Relaxed structures from a DFT study of Hg on Cd's site at the I2 stacking fault on (0001) in CdS (P63mc)

They can include metastable forms and reference structures, such as a clean host or a free molecule. Learned potentials proposed many of the starting structures, and made any amorphous part.

A guest at one site (Cd95HgS96), relaxed in r2SCAN:
192
Lattice="12.4917 -7.2121 0 0 14.4242 0 -2.082 -1.202 27.0713" pbc="T T T"
S 6.246 -3.606 2.544
S 10.41 -3.606 2.544
S 0 0 2.544
S 4.164 0 2.544
S 8.328 0 2.544
S 2.082 3.606 2.544
S 6.246 3.606 2.544
S 10.41 3.606 2.544
S 0 7.212 2.544
S 4.164 7.212 2.544
S 8.328 7.212 2.544
S 2.082 10.818 2.544
Cd 10.41 -6.01 3.378
Cd 4.164 -2.404 3.378
Cd 8.328 -2.404 3.378
Cd 2.082 1.202 3.378
Cd 6.246 1.202 3.378
Cd 10.41 1.202 3.377
Cd 0 4.808 3.378
Cd 4.164 4.808 3.378
Cd 8.328 4.808 3.378
Cd 2.082 8.414 3.378
Cd 6.246 8.414 3.377
Cd 0 12.02 3.378
S 10.409 -6.01 5.926
S 4.164 -2.405 5.927
S 8.328 -2.405 5.926
S 2.082 1.202 5.927
S 6.246 1.202 5.927
S 10.41 1.202 5.926
S 0 4.808 5.927
S 4.164 4.808 5.927
S 8.328 4.808 5.927
S 2.082 8.414 5.926
S 6.246 8.414 5.926
S 0 12.019 5.926
Cd 6.246 -3.606 6.761
Cd 10.41 -3.606 6.761
Cd -0.001 -0.001 6.759
Cd 4.164 0 6.76
Cd 8.329 -0.001 6.759
Cd 2.082 3.606 6.76
Cd 6.246 3.606 6.76
Cd 10.41 3.606 6.761
Cd 0 7.212 6.761
Cd 4.164 7.213 6.759
Cd 8.328 7.212 6.761
Cd 2.082 10.818 6.761
S 6.246 -3.606 9.31
S 10.41 -3.607 9.31
S -0.002 -0.001 9.308
S 4.164 -0.001 9.309
S 8.33 -0.001 9.308
S 2.082 3.606 9.309
S 6.247 3.606 9.309
S 10.41 3.606 9.31
S 0.001 7.212 9.31
S 4.164 7.214 9.308
S 8.327 7.212 9.31
S 2.082 10.819 9.31
Cd 10.41 -6.011 10.143
Cd 4.164 -2.404 10.143
Cd 8.329 -2.404 10.143
Cd 2.082 1.202 10.136
Cd 6.246 1.202 10.136
Cd 10.41 1.202 10.143
Cd 0 4.808 10.143
Cd 4.164 4.808 10.136
Cd 8.328 4.808 10.143
Cd 2.082 8.415 10.143
Cd 6.246 8.415 10.143
Cd 0 12.02 10.143
S 10.408 -6.011 12.693
S 4.164 -2.405 12.693
S 8.329 -2.405 12.693
S 2.062 1.191 12.685
S 6.265 1.191 12.685
S 10.411 1.201 12.693
S -0.001 4.809 12.693
S 4.164 4.831 12.685
S 8.329 4.809 12.693
S 2.081 8.416 12.693
S 6.246 8.416 12.693
S -0.001 12.019 12.693
Cd 8.328 -4.808 13.53
Cd 2.083 -1.208 13.532
Cd 6.246 -1.208 13.532
Cd 10.409 -1.201 13.53
Cd -0.005 2.408 13.533
Hg 4.163 2.404 13.519
Cd 8.333 2.408 13.533
Cd 2.076 6.013 13.533
Cd 6.252 6.013 13.533
Cd 10.411 6.011 13.531
Cd 0 9.616 13.53
Cd 4.164 9.615 13.53
S 8.327 -4.808 16.08
S 2.081 -1.204 16.081
S 6.246 -1.203 16.081
S 10.409 -1.202 16.08
S -0.002 2.404 16.081
S 4.163 2.404 16.098
S 8.329 2.404 16.081
S 2.081 6.011 16.081
S 6.246 6.01 16.081
S 10.41 6.01 16.08
S 0 9.616 16.08
S 4.164 9.616 16.08
Cd 6.246 -3.607 16.919
Cd 10.408 -3.606 16.919
Cd 0 0 16.918
Cd 4.164 -0.004 16.918
Cd 8.328 0 16.918
Cd 2.079 3.608 16.918
Cd 6.248 3.607 16.919
Cd 10.41 3.606 16.919
Cd -0.001 7.212 16.919
Cd 4.164 7.212 16.918
Cd 8.328 7.212 16.919
Cd 2.081 10.817 16.919
S 6.246 -3.606 19.467
S 10.409 -3.606 19.468
S 0 0 19.467
S 4.164 -0.002 19.468
S 8.328 0 19.467
S 2.081 3.607 19.468
S 6.247 3.607 19.468
S 10.41 3.606 19.468
S 0 7.212 19.467
S 4.164 7.212 19.467
S 8.328 7.212 19.468
S 2.082 10.818 19.468
Cd 8.328 -4.808 20.301
Cd 2.082 -1.202 20.301
Cd 6.246 -1.202 20.302
Cd 10.409 -1.202 20.301
Cd 0 2.404 20.301
Cd 4.164 2.404 20.298
Cd 8.328 2.404 20.302
Cd 2.082 6.01 20.302
Cd 6.246 6.01 20.302
Cd 10.41 6.01 20.301
Cd 0 9.616 20.302
Cd 4.164 9.616 20.301
S 4.164 2.404 22.848
S 10.41 6.01 22.85
S 8.328 -4.808 22.85
S 2.082 -1.202 22.85
S 6.246 -1.202 22.85
S 10.41 -1.202 22.85
S 0 2.404 22.85
S 8.328 2.404 22.85
S 2.082 6.01 22.85
S 6.246 6.01 22.85
S 0 9.616 22.85
S 4.164 9.616 22.85
Cd 6.246 -3.606 23.684
Cd 10.41 -3.606 23.684
Cd 0 0 23.684
Cd 4.164 0.001 23.683
Cd 8.328 0 23.684
Cd 2.083 3.606 23.683
Cd 6.246 3.606 23.683
Cd 10.41 3.606 23.684
Cd 0 7.212 23.684
Cd 4.164 7.212 23.684
Cd 8.328 7.212 23.684
Cd 2.082 10.818 23.684
S 6.246 -3.606 26.233
S 10.41 -3.606 26.233
S 0 0 26.233
S 4.164 0 26.232
S 8.328 0 26.233
S 2.082 3.606 26.232
S 6.246 3.606 26.232
S 10.41 3.606 26.233
S 0 7.212 26.233
S 4.164 7.212 26.233
S 8.328 7.212 26.233
S 2.082 10.818 26.233
Cd 4.164 -4.808 27.066
Cd 8.328 -4.808 27.066
Cd -2.082 -1.202 27.067
Cd 2.082 -1.202 27.067
Cd 6.246 -1.202 27.066
Cd 0 2.404 27.066
Cd 4.164 2.404 27.066
Cd 8.328 2.404 27.066
Cd -2.082 6.01 27.066
Cd 2.082 6.01 27.066
Cd 6.246 6.01 27.066
Cd 0 9.616 27.066

A guest at one site (Cd95HgS96), relaxed in r2SCAN:
192
Lattice="12.4917 -7.2121 0 0 14.4242 0 -2.082 -1.202 27.0713" pbc="T T T"
S 6.247 -3.606 2.543
S 10.41 -3.606 2.543
S 0 0 2.543
S 4.165 0 2.543
S 8.329 0 2.543
S 2.083 3.607 2.543
S 6.247 3.606 2.543
S 10.41 3.606 2.543
S 0.001 7.212 2.543
S 4.165 7.212 2.543
S 8.328 7.212 2.543
S 2.083 10.818 2.543
Cd 10.41 -6.01 3.377
Cd 4.164 -2.405 3.376
Cd 8.328 -2.404 3.378
Cd 2.083 1.202 3.374
Cd 6.247 1.202 3.376
Cd 10.41 1.202 3.378
Cd 0 4.808 3.377
Cd 4.165 4.808 3.377
Cd 8.329 4.808 3.378
Cd 2.083 8.414 3.378
Cd 6.246 8.414 3.378
Cd 0.001 12.019 3.376
S 10.409 -6.01 5.925
S 4.164 -2.405 5.925
S 8.328 -2.404 5.927
S 2.082 1.202 5.923
S 6.247 1.203 5.925
S 10.41 1.202 5.926
S 0 4.808 5.925
S 4.165 4.808 5.925
S 8.329 4.808 5.927
S 2.082 8.413 5.927
S 6.246 8.414 5.926
S 0.001 12.019 5.925
Cd 6.246 -3.606 6.761
Cd 10.41 -3.606 6.76
Cd 0.002 0.001 6.755
Cd 4.163 0.001 6.755
Cd 8.328 0 6.761
Cd 2.082 3.604 6.755
Cd 6.247 3.606 6.76
Cd 10.41 3.606 6.761
Cd 0 7.212 6.761
Cd 4.165 7.212 6.761
Cd 8.328 7.212 6.761
Cd 2.082 10.818 6.76
S 6.247 -3.607 9.31
S 10.409 -3.605 9.309
S -0.015 -0.009 9.304
S 4.18 -0.009 9.303
S 8.329 0 9.31
S 2.083 3.624 9.304
S 6.248 3.607 9.31
S 10.409 3.605 9.31
S 0 7.213 9.31
S 4.165 7.213 9.31
S 8.327 7.212 9.31
S 2.082 10.817 9.309
Cd 10.407 -6.007 10.145
Cd 4.163 -2.409 10.145
Cd 8.327 -2.404 10.143
Cd 6.25 1.205 10.145
Cd 10.41 1.202 10.143
Cd -0.004 4.81 10.145
Cd 4.169 4.81 10.145
Cd 8.329 4.809 10.143
Cd 2.082 8.413 10.143
Cd 6.246 8.414 10.143
Cd 0.001 12.016 10.145
Hg 2.083 1.202 10.154
S 10.409 -6.01 12.694
S 4.165 -2.405 12.694
S 8.328 -2.404 12.693
S 2.082 1.202 12.724
S 6.248 1.202 12.694
S 10.41 1.202 12.693
S 0 4.809 12.694
S 4.165 4.809 12.694
S 8.329 4.808 12.693
S 2.082 8.414 12.693
S 6.246 8.414 12.693
S 0 12.019 12.694
Cd 8.327 -4.807 13.531
Cd 2.082 -1.21 13.533
Cd 6.246 -1.202 13.53
Cd 10.409 -1.202 13.53
Cd -0.006 2.408 13.534
Cd 4.171 2.408 13.534
Cd 8.329 2.405 13.531
Cd 2.083 6.01 13.53
Cd 6.248 6.011 13.531
Cd 10.41 6.01 13.53
Cd 0 9.615 13.53
Cd 4.164 9.615 13.531
S 8.328 -4.808 16.08
S 2.082 -1.204 16.084
S 6.246 -1.202 16.08
S 10.41 -1.202 16.08
S -0.001 2.405 16.084
S 4.166 2.405 16.084
S 8.329 2.404 16.08
S 2.082 6.01 16.08
S 6.247 6.01 16.08
S 10.41 6.01 16.08
S 0 9.615 16.08
S 4.164 9.615 16.08
Cd 6.246 -3.606 16.918
Cd 10.409 -3.605 16.92
Cd 0.001 0 16.918
Cd 4.164 0 16.918
Cd 8.328 0 16.918
Cd 2.082 3.606 16.918
Cd 6.248 3.607 16.92
Cd 10.411 3.606 16.918
Cd 0 7.211 16.918
Cd 4.164 7.211 16.918
Cd 8.329 7.212 16.918
Cd 2.082 10.816 16.92
S 6.246 -3.606 19.466
S 10.41 -3.606 19.468
S 0 0 19.467
S 4.164 0 19.467
S 8.328 0 19.466
S 2.082 3.606 19.467
S 6.247 3.606 19.468
S 10.41 3.606 19.466
S 0 7.212 19.466
S 4.164 7.212 19.467
S 8.328 7.212 19.467
S 2.082 10.817 19.468
Cd 8.328 -4.808 20.301
Cd 2.082 -1.202 20.301
Cd 6.246 -1.202 20.3
Cd 10.41 -1.202 20.301
Cd 0 2.404 20.301
Cd 4.164 2.404 20.3
Cd 8.329 2.404 20.301
Cd 2.082 6.01 20.301
Cd 6.246 6.01 20.301
Cd 10.41 6.01 20.301
Cd 0 9.616 20.301
Cd 4.165 9.616 20.301
S 8.328 -4.808 22.85
S 2.082 -1.202 22.849
S 6.246 -1.202 22.849
S 10.41 -1.202 22.849
S 0 2.404 22.849
S 4.164 2.404 22.849
S 8.328 2.404 22.849
S 2.082 6.01 22.849
S 6.246 6.01 22.85
S 10.41 6.01 22.85
S 0 9.616 22.849
S 4.164 9.616 22.849
Cd 6.246 -3.606 23.683
Cd 10.41 -3.606 23.683
Cd 0 0 23.683
Cd 4.164 0 23.683
Cd 8.328 0 23.683
Cd 2.082 3.606 23.683
Cd 6.246 3.606 23.683
Cd 10.41 3.606 23.683
Cd 0 7.212 23.683
Cd 4.164 7.212 23.683
Cd 8.328 7.212 23.683
Cd 2.082 10.818 23.683
S 6.246 -3.606 26.232
S 10.41 -3.606 26.232
S 0 0 26.232
S 4.164 0 26.232
S 8.328 0 26.232
S 2.082 3.606 26.232
S 6.246 3.606 26.232
S 10.41 3.606 26.232
S 0 7.212 26.232
S 4.164 7.212 26.232
S 8.328 7.212 26.232
S 2.082 10.818 26.232
Cd 4.164 -4.808 27.066
Cd 8.328 -4.808 27.065
Cd -2.082 -1.202 27.066
Cd 2.083 -1.202 27.066
Cd 6.246 -1.202 27.066
Cd 0 2.404 27.066
Cd 4.165 2.404 27.065
Cd 8.328 2.404 27.066
Cd -2.082 6.01 27.066
Cd 2.082 6.01 27.066
Cd 6.246 6.01 27.066
Cd 0.001 9.616 27.065

A guest at one site (Cd95HgS96), relaxed in r2SCAN:
192
Lattice="12.4917 -7.2121 0 0 14.4242 0 -2.082 -1.202 27.0713" pbc="T T T"
S 6.247 -3.606 2.545
S 10.41 -3.606 2.545
S 0.001 0 2.544
S 4.164 0 2.544
S 8.328 0 2.545
S 2.083 3.606 2.544
S 6.246 3.606 2.545
S 10.41 3.606 2.545
S 0.001 7.212 2.545
S 4.165 7.212 2.545
S 8.328 7.212 2.545
S 2.083 10.818 2.545
Cd 10.411 -6.01 3.378
Cd 4.165 -2.404 3.378
Cd 8.328 -2.404 3.378
Cd 2.083 1.202 3.378
Cd 6.246 1.202 3.378
Cd 10.41 1.202 3.378
Cd 0.001 4.808 3.378
Cd 4.164 4.808 3.378
Cd 8.328 4.808 3.378
Cd 2.083 8.414 3.378
Cd 6.246 8.414 3.378
Cd 0.001 12.02 3.378
S 10.41 -6.01 5.927
S 4.165 -2.404 5.927
S 8.328 -2.404 5.927
S 2.083 1.202 5.927
S 6.247 1.202 5.927
S 10.41 1.202 5.927
S 0.001 4.808 5.927
S 4.164 4.808 5.927
S 8.328 4.808 5.927
S 2.083 8.414 5.927
S 6.246 8.414 5.927
S 0.001 12.02 5.927
Cd 6.247 -3.606 6.761
Cd 10.41 -3.606 6.761
Cd 0.001 0 6.761
Cd 4.165 0 6.761
Cd 8.328 0 6.762
Cd 2.083 3.606 6.761
Cd 6.246 3.606 6.761
Cd 10.41 3.606 6.761
Cd 0.001 7.212 6.761
Cd 4.165 7.212 6.762
Cd 8.328 7.212 6.761
Cd 2.083 10.818 6.761
S 6.248 -3.607 9.31
S 10.411 -3.606 9.31
S 0.001 0 9.31
S 4.165 0 9.31
S 8.328 0 9.311
S 2.083 3.606 9.31
S 6.245 3.605 9.31
S 10.41 3.606 9.31
S 0.001 7.213 9.31
S 4.165 7.212 9.311
S 8.328 7.212 9.31
S 2.083 10.818 9.31
Cd 10.41 -6.01 10.141
Cd 4.166 -2.405 10.141
Cd 8.329 -2.404 10.143
Cd 2.083 1.202 10.141
Cd 6.246 1.202 10.143
Cd 10.41 1.202 10.143
Cd 0.001 4.809 10.141
Cd 4.164 4.808 10.143
Cd 8.327 4.807 10.141
Cd 2.083 8.414 10.143
Cd 6.247 8.414 10.143
Cd 0.001 12.02 10.141
S 10.41 -6.01 12.691
S 4.167 -2.405 12.69
S 8.329 -2.404 12.693
S 2.083 1.202 12.691
S 6.246 1.201 12.693
S 10.41 1.202 12.693
S 0.001 4.81 12.691
S 4.164 4.808 12.693
S 8.326 4.807 12.691
S 2.083 8.415 12.693
S 6.247 8.414 12.693
S 0.001 12.019 12.691
Cd 8.328 -4.808 13.529
Cd 2.083 -1.202 13.522
Cd 6.247 -1.203 13.529
Cd 10.411 -1.202 13.53
Cd 0.001 2.404 13.522
Cd 4.165 2.404 13.529
Cd 8.328 2.404 13.53
Cd 2.082 6.011 13.53
Cd 6.246 6.01 13.53
Cd 10.41 6.01 13.523
Cd 0.001 9.616 13.529
Cd 4.165 9.616 13.529
S 8.327 -4.808 16.079
S 2.102 -1.214 16.071
S 6.248 -1.203 16.079
S 10.41 -1.201 16.079
S 0 2.426 16.071
S 4.165 2.404 16.079
S 8.327 2.403 16.079
S 2.083 6.011 16.079
S 6.244 6.009 16.079
S 10.39 5.998 16.071
S 0 9.615 16.079
S 4.166 9.615 16.079
Cd 6.245 -3.606 16.918
Cd 10.404 -3.604 16.921
Hg 0.001 -0.001 16.906
Cd 4.169 0.003 16.921
Cd 8.328 0 16.918
Cd 2.088 3.608 16.921
Cd 6.247 3.606 16.918
Cd 10.411 3.6 16.921
Cd 0 7.211 16.918
Cd 4.164 7.212 16.918
Cd 8.323 7.216 16.921
Cd 2.082 10.812 16.921
S 6.247 -3.606 19.467
S 10.409 -3.606 19.468
S 0 0 19.483
S 4.166 0 19.468
S 8.328 0 19.467
S 2.083 3.607 19.468
S 6.246 3.606 19.467
S 10.41 3.605 19.468
S 0 7.212 19.467
S 4.164 7.212 19.467
S 8.327 7.212 19.468
S 2.083 10.817 19.468
Cd 8.328 -4.808 20.303
Cd 2.085 -1.204 20.301
Cd 6.247 -1.203 20.302
Cd 10.41 -1.202 20.302
Cd 0 2.407 20.301
Cd 4.164 2.404 20.302
Cd 8.328 2.403 20.302
Cd 2.082 6.011 20.302
Cd 6.246 6.009 20.302
Cd 10.407 6.008 20.301
Cd 0 9.616 20.303
Cd 4.165 9.615 20.302
S 8.328 -4.808 22.851
S 2.083 -1.203 22.851
S 6.246 -1.202 22.85
S 10.41 -1.202 22.85
S 0 2.405 22.851
S 4.164 2.404 22.851
S 8.328 2.404 22.85
S 2.082 6.01 22.85
S 6.246 6.01 22.85
S 10.409 6.009 22.851
S 0 9.616 22.851
S 4.165 9.616 22.85
Cd 6.246 -3.606 23.685
Cd 10.41 -3.606 23.685
Cd 0 0 23.682
Cd 4.165 0 23.685
Cd 8.328 0 23.684
Cd 2.083 3.606 23.685
Cd 6.246 3.606 23.685
Cd 10.41 3.606 23.685
Cd 0 7.212 23.685
Cd 4.164 7.212 23.684
Cd 8.328 7.212 23.685
Cd 2.083 10.818 23.685
S 6.246 -3.606 26.233
S 10.41 -3.606 26.234
S 0 0 26.232
S 4.164 0 26.233
S 8.328 0 26.233
S 2.082 3.606 26.234
S 6.246 3.606 26.233
S 10.41 3.606 26.234
S 0 7.212 26.233
S 4.164 7.212 26.233
S 8.328 7.212 26.234
S 2.082 10.818 26.233
Cd 4.164 -4.808 27.067
Cd 8.328 -4.808 27.067
Cd -2.081 -1.202 27.066
Cd 2.082 -1.202 27.066
Cd 6.246 -1.202 27.067
Cd 0 2.403 27.066
Cd 4.164 2.404 27.067
Cd 8.328 2.404 27.067
Cd -2.081 6.01 27.067
Cd 2.082 6.01 27.067
Cd 6.246 6.01 27.067
Cd 0.001 9.616 27.067

A guest at one site (Cd95HgS96), relaxed in r2SCAN:
192
Lattice="12.4917 -7.2121 0 0 14.4242 0 -2.082 -1.202 27.0713" pbc="T T T"
Cd 4.171 -0.004 -0.001
Cd 2.082 3.613 -0.001
Cd 12.486 7.208 -0.001
S 6.247 -3.606 2.545
S 10.41 -3.606 2.546
S -0.001 -0.001 2.548
S 4.166 -0.001 2.548
S 8.329 0 2.545
S 2.083 3.608 2.548
S 6.247 3.606 2.546
S 10.41 3.606 2.545
S 0.001 7.213 2.545
S 4.165 7.213 2.545
S 8.328 7.212 2.545
S 2.083 10.818 2.546
Cd 10.409 -6.01 3.381
Cd 4.165 -2.405 3.381
Cd 8.328 -2.404 3.379
Cd 2.083 1.202 3.377
Cd 6.248 1.203 3.381
Cd 10.41 1.202 3.379
Cd 0 4.809 3.381
Cd 4.165 4.809 3.381
Cd 8.329 4.808 3.379
Cd 2.083 8.414 3.379
Cd 6.247 8.414 3.379
Cd 0 12.019 3.381
S 10.41 -6.01 5.929
S 4.164 -2.404 5.929
S 8.328 -2.404 5.928
S 2.083 1.202 5.927
S 6.247 1.202 5.929
S 10.41 1.202 5.928
S 0 4.808 5.929
S 4.165 4.808 5.929
S 8.329 4.808 5.928
S 2.082 8.414 5.928
S 6.246 8.414 5.928
S 0.001 12.02 5.929
Cd 6.247 -3.606 6.762
Cd 10.41 -3.606 6.763
Cd 0.001 0 6.762
Cd 4.164 0 6.761
Cd 8.329 0 6.762
Cd 2.083 3.606 6.762
Cd 6.247 3.606 6.762
Cd 10.41 3.606 6.763
Cd 0 7.213 6.762
Cd 4.165 7.213 6.762
Cd 8.328 7.212 6.762
Cd 2.082 10.818 6.763
S 6.247 -3.606 9.311
S 10.41 -3.606 9.311
S 0.001 0 9.311
S 4.164 0 9.311
S 8.329 0 9.311
S 2.083 3.606 9.311
S 6.247 3.606 9.311
S 10.41 3.606 9.311
S 0.001 7.212 9.311
S 4.164 7.212 9.311
S 8.328 7.212 9.311
S 2.082 10.818 9.311
Cd 10.41 -6.01 10.143
Cd 4.165 -2.404 10.143
Cd 8.328 -2.404 10.143
Cd 2.083 1.202 10.143
Cd 6.246 1.202 10.143
Cd 10.41 1.202 10.143
Cd 0.001 4.808 10.143
Cd 4.164 4.808 10.143
Cd 8.328 4.808 10.144
Cd 2.083 8.414 10.143
Cd 6.246 8.414 10.143
Cd 0.001 12.021 10.143
S 10.41 -6.01 12.693
S 4.165 -2.404 12.693
S 8.329 -2.404 12.693
S 2.082 1.202 12.693
S 6.246 1.202 12.693
S 10.41 1.202 12.693
S 0.001 4.809 12.693
S 4.164 4.808 12.693
S 8.328 4.808 12.693
S 2.083 8.414 12.693
S 6.246 8.414 12.693
S 0.001 12.02 12.693
Cd 8.328 -4.808 13.529
Cd 2.083 -1.202 13.529
Cd 6.247 -1.202 13.529
Cd 10.41 -1.202 13.529
Cd 0.001 2.404 13.528
Cd 4.165 2.404 13.529
Cd 8.328 2.404 13.529
Cd 2.082 6.01 13.529
Cd 6.246 6.01 13.529
Cd 10.41 6.01 13.529
Cd 0.001 9.616 13.529
Cd 4.165 9.616 13.529
S 8.328 -4.808 16.078
S 2.083 -1.202 16.079
S 6.247 -1.202 16.079
S 10.41 -1.201 16.079
S 0 2.405 16.078
S 4.165 2.404 16.078
S 8.328 2.404 16.079
S 2.082 6.011 16.079
S 6.246 6.01 16.079
S 10.409 6.01 16.079
S 0 9.616 16.078
S 4.165 9.616 16.079
Cd 6.246 -3.606 16.917
Cd 10.41 -3.606 16.916
Cd 0 0 16.913
Cd 4.165 0.001 16.916
Cd 8.328 0 16.917
Cd 2.083 3.607 16.915
Cd 6.246 3.606 16.917
Cd 10.41 3.605 16.916
Cd 0 7.212 16.917
Cd 4.164 7.212 16.917
Cd 8.327 7.213 16.915
Cd 2.082 10.817 16.916
S 6.246 -3.606 19.466
S 10.409 -3.605 19.464
S 0 0 19.462
S 4.165 0.001 19.464
S 8.328 0 19.466
S 2.083 3.607 19.464
S 6.247 3.606 19.466
S 10.41 3.605 19.464
S 0 7.212 19.466
S 4.164 7.212 19.466
S 8.327 7.213 19.464
S 2.082 10.817 19.464
Cd 8.328 -4.808 20.299
Cd 2.081 -1.201 20.293
Cd 6.246 -1.202 20.3
Cd 10.41 -1.202 20.3
Cd 0 2.403 20.293
Cd 4.164 2.404 20.299
Cd 8.328 2.404 20.3
Cd 2.083 6.01 20.3
Cd 6.246 6.01 20.3
Cd 10.411 6.011 20.293
Cd 0 9.616 20.299
Cd 4.164 9.616 20.3
S 8.327 -4.807 22.848
S 2.098 -1.211 22.841
S 6.247 -1.202 22.849
S 10.41 -1.201 22.849
S 0 2.422 22.842
S 4.166 2.405 22.848
S 8.328 2.403 22.849
S 2.083 6.011 22.849
S 6.245 6.01 22.849
S 10.395 6.001 22.841
S 0.001 9.615 22.848
S 4.165 9.615 22.849
Cd 6.246 -3.606 23.684
Cd 10.406 -3.605 23.685
Hg 0 0 23.692
Cd 4.168 0.003 23.685
Cd 8.328 0 23.683
Cd 2.087 3.607 23.685
Cd 6.247 3.607 23.684
Cd 10.411 3.602 23.685
Cd 0 7.211 23.684
Cd 4.164 7.212 23.683
Cd 8.325 7.215 23.685
Cd 2.082 10.814 23.685
S 6.247 -3.606 26.233
S 10.409 -3.605 26.233
S 4.165 0 26.233
S 8.328 0 26.232
S 2.083 3.607 26.233
S 6.246 3.606 26.233
S 10.41 3.605 26.233
S 0 7.212 26.233
S 4.164 7.212 26.232
S 8.327 7.213 26.233
S 2.083 10.817 26.233
S 0 0 26.261
Cd 4.165 -4.809 27.067
Cd 8.328 -4.808 27.068
Cd 6.247 -1.202 27.067
Cd 4.164 2.404 27.068
Cd 8.328 2.403 27.067
Cd -2.082 6.011 27.067
Cd 2.083 6.011 27.067
Cd 6.246 6.01 27.067
Cd 0 9.616 27.068

A guest at one site (Cd95HgS96), relaxed in r2SCAN:
192
Lattice="12.4917 -7.2121 0 0 14.4242 0 -2.082 -1.202 27.0713" pbc="T T T"
Hg 0 0.001 0.004
Cd 4.167 -0.003 -0.003
Cd 2.087 10.818 -0.003
S 6.246 -3.606 2.545
S 10.41 -3.604 2.545
S 4.165 0 2.545
S 8.328 0 2.545
S 2.083 3.608 2.545
S 6.246 3.607 2.545
S 10.409 3.606 2.545
S 0 7.212 2.545
S 4.164 7.213 2.545
S 8.327 7.212 2.545
S 2.083 10.818 2.545
S 0 0.001 2.573
Cd 10.404 -6.006 3.382
Cd 4.164 -2.404 3.38
Cd 8.327 -2.403 3.379
Cd 2.088 1.206 3.382
Cd 6.247 1.203 3.379
Cd 10.41 1.202 3.379
Cd 0 4.809 3.38
Cd 4.165 4.809 3.379
Cd 8.328 4.809 3.38
Cd 2.082 8.414 3.379
Cd 6.245 8.415 3.379
Cd 0 12.013 3.382
S 10.408 -6.008 5.931
S 4.164 -2.403 5.929
S 8.328 -2.403 5.928
S 2.084 1.204 5.931
S 6.246 1.203 5.928
S 10.41 1.202 5.928
S 0 4.809 5.929
S 4.164 4.809 5.928
S 8.328 4.809 5.929
S 2.082 8.415 5.928
S 6.246 8.415 5.928
S 0 12.019 5.931
Cd 6.246 -3.606 6.763
Cd 10.409 -3.604 6.764
Cd 0 0.001 6.76
Cd 4.165 0 6.764
Cd 8.328 0.001 6.762
Cd 2.082 3.608 6.764
Cd 6.246 3.607 6.763
Cd 10.409 3.606 6.764
Cd 0 7.213 6.763
Cd 4.164 7.213 6.763
Cd 8.327 7.212 6.764
Cd 2.083 10.818 6.764
S 6.246 -3.606 9.311
S 10.41 -3.605 9.313
S 0 0.001 9.31
S 4.164 0 9.312
S 8.328 0.001 9.311
S 2.082 3.607 9.312
S 6.246 3.607 9.312
S 10.409 3.607 9.313
S 0 7.213 9.312
S 4.164 7.213 9.311
S 8.327 7.213 9.313
S 2.082 10.819 9.313
Cd 10.41 -6.01 10.144
Cd 4.164 -2.404 10.144
Cd 8.328 -2.403 10.144
Cd 2.081 1.202 10.143
Cd 6.246 1.203 10.144
Cd 10.41 1.202 10.144
Cd 0 4.809 10.144
Cd 4.164 4.809 10.144
Cd 8.327 4.809 10.145
Cd 2.082 8.414 10.144
Cd 6.246 8.415 10.144
Cd 0 12.021 10.144
S 10.41 -6.01 12.693
S 4.164 -2.403 12.694
S 8.328 -2.403 12.694
S 2.082 1.203 12.693
S 6.246 1.203 12.694
S 10.41 1.203 12.694
S 0 4.809 12.694
S 4.164 4.809 12.694
S 8.328 4.809 12.694
S 2.082 8.415 12.694
S 6.246 8.415 12.694
S 0 12.021 12.694
Cd 8.328 -4.808 13.53
Cd 2.082 -1.201 13.53
Cd 6.246 -1.201 13.53
Cd 10.41 -1.201 13.53
Cd 0 2.405 13.53
Cd 4.164 2.405 13.529
Cd 8.328 2.405 13.53
Cd 2.082 6.011 13.53
Cd 6.246 6.011 13.53
Cd 10.41 6.011 13.53
Cd 0 9.617 13.53
Cd 4.164 9.617 13.53
S 8.327 -4.807 16.079
S 2.082 -1.201 16.079
S 6.246 -1.201 16.079
S 10.409 -1.201 16.079
S 0 2.405 16.079
S 4.163 2.405 16.079
S 8.327 2.404 16.08
S 2.082 6.011 16.08
S 6.245 6.011 16.08
S 10.409 6.011 16.08
S 0 9.617 16.079
S 4.164 9.617 16.079
Cd 6.245 -3.605 16.917
Cd 10.409 -3.605 16.917
Cd 0 0.001 16.917
Cd 4.164 0.001 16.917
Cd 8.327 0 16.917
Cd 2.082 3.607 16.917
Cd 6.245 3.607 16.917
Cd 10.409 3.606 16.917
Cd 0 7.213 16.917
Cd 4.163 7.213 16.917
Cd 8.327 7.213 16.917
Cd 2.082 10.819 16.917
S 6.245 -3.605 19.466
S 10.409 -3.605 19.465
S 0 0.001 19.465
S 4.164 0.001 19.466
S 8.327 0 19.466
S 2.082 3.607 19.466
S 6.245 3.606 19.465
S 10.409 3.606 19.466
S -0.001 7.212 19.466
S 4.163 7.213 19.466
S 8.327 7.213 19.465
S 2.082 10.819 19.465
Cd 8.327 -4.807 20.299
Cd 2.082 -1.202 20.299
Cd 6.245 -1.201 20.3
Cd 10.409 -1.201 20.3
Cd 0 2.405 20.299
Cd 4.163 2.405 20.3
Cd 8.327 2.404 20.299
Cd 2.081 6.011 20.3
Cd 6.245 6.01 20.299
Cd 10.409 6.011 20.297
Cd 0 9.616 20.299
Cd 4.164 9.617 20.3
S 8.328 -4.806 22.847
S 2.083 -1.202 22.848
S 6.246 -1.201 22.849
S 10.409 -1.201 22.849
S 0 2.406 22.848
S 4.163 2.405 22.849
S 8.327 2.404 22.847
S 2.082 6.011 22.849
S 6.245 6.01 22.847
S 10.41 6.011 22.845
S 0.001 9.616 22.848
S 4.164 9.616 22.849
Cd 6.246 -3.606 23.683
Cd 10.41 -3.605 23.682
Cd -0.001 0 23.677
Cd 4.164 0.001 23.683
Cd 8.327 0.001 23.683
Cd 2.082 3.607 23.683
Cd 6.246 3.607 23.682
Cd 10.41 3.608 23.677
Cd 0 7.213 23.683
Cd 4.164 7.212 23.683
Cd 8.329 7.212 23.677
Cd 2.082 10.819 23.682
S 6.245 -3.604 26.232
S 10.41 -3.604 26.231
S 0.016 0.01 26.225
S 4.165 0.001 26.232
S 8.327 -0.001 26.232
S 2.083 3.608 26.232
S 6.245 3.606 26.231
S 10.41 3.588 26.225
S 0 7.212 26.232
S 4.162 7.213 26.232
S 8.312 7.222 26.225
S 2.083 10.818 26.232
Cd 4.165 -4.808 27.067
Cd 8.329 -4.803 27.068
Cd 6.245 -1.201 27.067
Cd -0.001 2.409 27.068
Cd 4.163 2.405 27.067
Cd 8.324 2.403 27.068
Cd -2.082 6.011 27.067
Cd 2.081 6.011 27.067
Cd 6.242 6.007 27.068
